Relaxed structures from a DFT study of O at the Σ3 (111)[1-10] symmetric tilt grain boundary in bcc Mo

They can include metastable forms and reference structures, such as a clean host or a free molecule. Learned potentials proposed many of the starting structures, and made any amorphous part.

A bicrystal and its third vector (Mo120O), relaxed in r2SCAN:
121
Lattice="8.9117 0 -0.0018 4.4559 7.7178 0.0047 -0.0057 0.0202 27.8984" pbc="T T T"
Mo 3.344 1.932 0.006
Mo 7.801 1.93 0.006
Mo 5.571 5.788 0.006
Mo 10.03 5.787 0.005
Mo 1.108 0.668 1.227
Mo 5.564 0.667 1.227
Mo 3.337 4.526 1.227
Mo 7.792 4.525 1.227
Mo 5.563 3.238 1.927
Mo 10.02 3.238 1.931
Mo 7.793 7.097 1.927
Mo 12.247 7.096 1.927
Mo 3.335 1.953 2.869
Mo 7.792 1.953 2.869
Mo 5.565 5.813 2.87
Mo 10.02 5.811 2.869
Mo 1.107 0.666 3.796
Mo 5.564 0.666 3.795
Mo 3.336 4.525 3.797
Mo 7.792 4.524 3.796
Mo 5.564 3.239 4.687
Mo 10.02 3.24 4.688
Mo 7.792 7.099 4.686
Mo 12.247 7.1 4.687
Mo 3.335 1.954 5.587
Mo 7.79 1.953 5.589
Mo 5.563 5.812 5.586
Mo 10.019 5.812 5.587
Mo 1.11 0.665 6.514
Mo 5.565 0.667 6.516
Mo 3.336 4.526 6.515
Mo 7.791 4.528 6.514
Mo 5.562 3.242 7.421
Mo 10.018 3.239 7.421
Mo 7.788 7.096 7.416
Mo 12.249 7.096 7.421
Mo 3.337 1.954 8.345
Mo 7.794 1.954 8.345
Mo 5.562 5.811 8.347
Mo 10.021 5.813 8.345
Mo 5.566 0.668 9.24
Mo 1.108 0.668 9.251
Mo 3.332 4.523 9.251
Mo 7.793 4.525 9.251
Mo 5.567 3.228 10.139
Mo 10.023 3.241 10.141
Mo 7.803 7.104 10.134
Mo 12.24 7.106 10.139
Mo 3.337 1.95 11.069
Mo 7.792 1.953 11.068
Mo 5.553 5.805 11.053
Mo 10.018 5.814 11.069
Mo 1.113 0.668 12.004
Mo 5.597 0.685 12.027
Mo 3.339 4.527 11.999
Mo 7.795 4.529 12.003
Mo 5.59 3.272 12.722
Mo 10.041 3.252 12.731
Mo 7.711 7.052 12.688
Mo 12.29 7.103 12.721
O 4.731 0.181 13.951
Mo 3.371 1.987 13.955
Mo 7.801 1.954 13.956
Mo 5.556 5.803 13.956
Mo 10.068 5.819 13.956
Mo 10.043 3.244 15.178
Mo 5.593 3.265 15.188
Mo 7.713 7.044 15.222
Mo 12.291 7.095 15.188
Mo 1.115 0.661 15.906
Mo 5.599 0.678 15.884
Mo 3.341 4.52 15.911
Mo 7.798 4.522 15.907
Mo 3.34 1.942 16.841
Mo 7.794 1.945 16.841
Mo 10.02 5.806 16.841
Mo 5.556 5.798 16.856
Mo 5.57 3.221 17.771
Mo 10.026 3.234 17.769
Mo 7.805 7.097 17.775
Mo 12.243 7.098 17.771
Mo 1.111 0.66 18.659
Mo 5.569 0.66 18.669
Mo 3.335 4.515 18.659
Mo 7.796 4.517 18.659
Mo 3.34 1.946 19.565
Mo 7.797 1.946 19.565
Mo 5.565 5.803 19.563
Mo 10.023 5.804 19.565
Mo 5.565 3.234 20.488
Mo 10.021 3.23 20.489
Mo 7.791 7.088 20.494
Mo 12.252 7.087 20.488
Mo 1.112 0.657 21.396
Mo 5.567 0.659 21.393
Mo 3.339 4.518 21.394
Mo 7.794 4.52 21.396
Mo 3.338 1.945 22.323
Mo 7.793 1.944 22.321
Mo 5.566 5.803 22.324
Mo 10.022 5.803 22.323
Mo 5.567 3.23 23.223
Mo 10.022 3.231 23.221
Mo 7.795 7.09 23.224
Mo 12.25 7.091 23.223
Mo 1.109 0.66 24.114
Mo 5.567 0.66 24.115
Mo 3.339 4.518 24.113
Mo 7.794 4.517 24.113
Mo 3.338 1.945 25.04
Mo 7.795 1.945 25.04
Mo 5.568 5.804 25.039
Mo 10.023 5.803 25.04
Mo 5.565 3.232 25.983
Mo 10.022 3.233 25.979
Mo 7.795 7.092 25.982
Mo 12.249 7.091 25.983
Mo 1.111 0.66 26.683
Mo 5.566 0.659 26.683
Mo 3.339 4.518 26.683
Mo 7.796 4.517 26.683

A bicrystal and its third vector (Mo120), relaxed in r2SCAN:
120
Lattice="8.9117 0 0 4.4559 7.7178 0 0 0 27.814" pbc="T T T"
Mo 3.344 1.929 0.003
Mo 7.8 1.929 0.003
Mo 5.572 5.788 0.003
Mo 10.028 5.788 0.003
Mo 1.005 0.74 1.221
Mo 5.46 0.74 1.221
Mo 3.232 4.599 1.221
Mo 7.688 4.599 1.221
Mo 5.466 3.307 1.91
Mo 9.922 3.307 1.91
Mo 7.694 7.166 1.91
Mo 12.15 7.166 1.91
Mo 3.231 2.028 2.859
Mo 7.687 2.028 2.859
Mo 5.459 5.887 2.859
Mo 9.915 5.887 2.859
Mo 1.01 0.737 3.789
Mo 5.466 0.737 3.789
Mo 3.238 4.596 3.789
Mo 7.694 4.596 3.789
Mo 5.458 3.316 4.682
Mo 9.914 3.316 4.682
Mo 7.686 7.175 4.682
Mo 12.142 7.175 4.682
Mo 3.23 2.029 5.579
Mo 7.686 2.029 5.579
Mo 5.458 5.888 5.579
Mo 9.914 5.888 5.579
Mo 1.004 0.742 6.507
Mo 5.459 0.742 6.507
Mo 3.232 4.601 6.507
Mo 7.687 4.601 6.507
Mo 5.459 3.315 7.411
Mo 9.915 3.315 7.411
Mo 7.687 7.173 7.411
Mo 12.143 7.173 7.411
Mo 3.23 2.029 8.338
Mo 7.686 2.029 8.338
Mo 5.458 5.888 8.338
Mo 9.914 5.888 8.338
Mo 1.001 0.744 9.236
Mo 5.457 0.744 9.236
Mo 3.229 4.603 9.236
Mo 7.685 4.603 9.236
Mo 5.463 3.31 10.13
Mo 9.919 3.31 10.13
Mo 7.691 7.169 10.13
Mo 12.147 7.169 10.13
Mo 3.23 2.029 11.058
Mo 7.686 2.029 11.058
Mo 5.458 5.888 11.058
Mo 9.914 5.888 11.058
Mo 1.011 0.735 12.006
Mo 5.467 0.735 12.006
Mo 3.239 4.594 12.006
Mo 7.695 4.594 12.006
Mo 5.459 3.314 12.701
Mo 9.915 3.314 12.701
Mo 7.687 7.173 12.701
Mo 12.143 7.173 12.701
Mo 3.339 1.93 13.91
Mo 7.795 1.93 13.91
Mo 5.567 5.789 13.91
Mo 10.023 5.789 13.91
Mo 5.679 3.118 15.128
Mo 10.135 3.118 15.128
Mo 7.907 6.977 15.128
Mo 12.363 6.977 15.128
Mo 1.217 0.552 15.817
Mo 5.673 0.552 15.817
Mo 3.445 4.411 15.817
Mo 7.901 4.411 15.817
Mo 3.453 1.831 16.766
Mo 7.908 1.831 16.766
Mo 5.68 5.69 16.766
Mo 10.136 5.69 16.766
Mo 5.674 3.122 17.696
Mo 10.129 3.122 17.696
Mo 7.902 6.981 17.696
Mo 12.357 6.981 17.696
Mo 1.226 0.543 18.589
Mo 5.681 0.543 18.589
Mo 3.454 4.402 18.589
Mo 7.909 4.402 18.589
Mo 3.453 1.83 19.486
Mo 7.909 1.83 19.486
Mo 5.681 5.689 19.486
Mo 10.137 5.689 19.486
Mo 5.68 3.117 20.414
Mo 10.136 3.117 20.414
Mo 7.908 6.976 20.414
Mo 12.364 6.976 20.414
Mo 1.225 0.544 21.318
Mo 5.68 0.544 21.318
Mo 3.453 4.403 21.318
Mo 7.908 4.403 21.318
Mo 3.454 1.83 22.245
Mo 7.91 1.83 22.245
Mo 5.682 5.688 22.245
Mo 10.138 5.688 22.245
Mo 5.683 3.115 23.143
Mo 10.139 3.115 23.143
Mo 7.911 6.974 23.143
Mo 12.367 6.974 23.143
Mo 1.221 0.549 24.037
Mo 5.676 0.549 24.037
Mo 3.449 4.408 24.037
Mo 7.904 4.408 24.037
Mo 3.454 1.83 24.965
Mo 7.91 1.83 24.965
Mo 5.682 5.689 24.965
Mo 10.138 5.689 24.965
Mo 5.673 3.124 25.913
Mo 10.129 3.124 25.913
Mo 7.901 6.983 25.913
Mo 12.357 6.983 25.913
Mo 1.225 0.545 26.609
Mo 5.681 0.545 26.609
Mo 3.453 4.404 26.609
Mo 7.909 4.404 26.609

A bicrystal and its third vector (Mo60O), relaxed in r2SCAN:
61
Lattice="4.4559 0 -0.0006 0 7.7178 0.0033 -0.0037 0.0119 27.9446" pbc="T T T"
Mo 3.342 1.932 0.006
Mo 1.114 5.789 0.007
Mo 1.108 0.657 1.228
Mo 3.337 4.514 1.228
Mo 1.106 3.228 1.932
Mo 3.336 7.086 1.928
Mo 3.336 1.942 2.872
Mo 1.109 5.802 2.874
Mo 1.108 0.656 3.795
Mo 3.336 4.514 3.796
Mo 1.108 3.228 4.689
Mo 3.336 7.089 4.689
Mo 3.335 1.942 5.589
Mo 1.107 5.801 5.587
Mo 1.111 0.657 6.519
Mo 3.336 4.517 6.517
Mo 1.107 3.231 7.424
Mo 3.334 7.083 7.418
Mo 3.341 1.945 8.342
Mo 1.107 5.803 8.346
Mo 1.112 0.659 9.244
Mo 3.334 4.513 9.255
Mo 1.118 3.22 10.145
Mo 3.339 7.102 10.14
Mo 3.339 1.935 11.069
Mo 1.094 5.802 11.059
Mo 1.138 0.678 12.034
Mo 3.343 4.518 11.989
Mo 1.157 3.275 12.746
Mo 3.291 7.039 12.701
O 0.25 0.243 13.976
Mo 3.397 1.993 13.978
Mo 1.139 5.758 13.979
Mo 1.157 3.276 15.211
Mo 3.291 7.038 15.256
Mo 1.139 0.677 15.923
Mo 3.343 4.518 15.969
Mo 3.339 1.934 16.888
Mo 1.094 5.802 16.9
Mo 1.119 3.219 17.813
Mo 3.34 7.101 17.818
Mo 1.112 0.658 18.713
Mo 3.335 4.512 18.702
Mo 3.341 1.943 19.615
Mo 1.108 5.802 19.612
Mo 1.108 3.23 20.535
Mo 3.335 7.081 20.54
Mo 1.112 0.655 21.439
Mo 3.337 4.516 21.441
Mo 3.336 1.94 22.368
Mo 1.108 5.799 22.372
Mo 1.109 3.226 23.269
Mo 3.337 7.087 23.27
Mo 1.108 0.655 24.162
Mo 3.336 4.513 24.161
Mo 3.337 1.941 25.085
Mo 1.11 5.801 25.084
Mo 1.107 3.228 26.026
Mo 3.336 7.087 26.03
Mo 1.109 0.656 26.73
Mo 3.337 4.514 26.73

A bicrystal and its third vector (Mo30O), relaxed in r2SCAN:
31
Lattice="4.4559 0 -0.0001 2.2279 3.8589 0.0007 -0.0006 0.0054 28.0171" pbc="T T T"
Mo 3.34 1.933 0.007
Mo 1.111 0.653 1.227
Mo 5.564 3.224 1.926
Mo 3.338 1.939 2.877
Mo 1.108 0.651 3.793
Mo 5.564 3.224 4.69
Mo 3.335 1.937 5.588
Mo 1.111 0.653 6.518
Mo 5.561 3.222 7.417
Mo 3.34 1.94 8.34
Mo 1.11 0.652 9.251
Mo 5.574 3.229 10.145
Mo 3.321 1.928 11.057
Mo 1.147 0.673 12.015
Mo 5.545 3.212 12.717
O 0.295 0.18 14.014
Mo 3.415 1.983 14.016
Mo 5.545 3.212 15.314
Mo 1.148 0.673 16.016
Mo 3.321 1.927 16.974
Mo 5.574 3.228 17.886
Mo 1.11 0.651 18.781
Mo 3.341 1.939 19.691
Mo 5.561 3.22 20.614
Mo 1.111 0.652 21.514
Mo 3.335 1.935 22.443
Mo 5.565 3.222 23.341
Mo 1.108 0.65 24.238
Mo 3.339 1.937 25.154
Mo 5.564 3.223 26.105
Mo 1.111 0.651 26.804
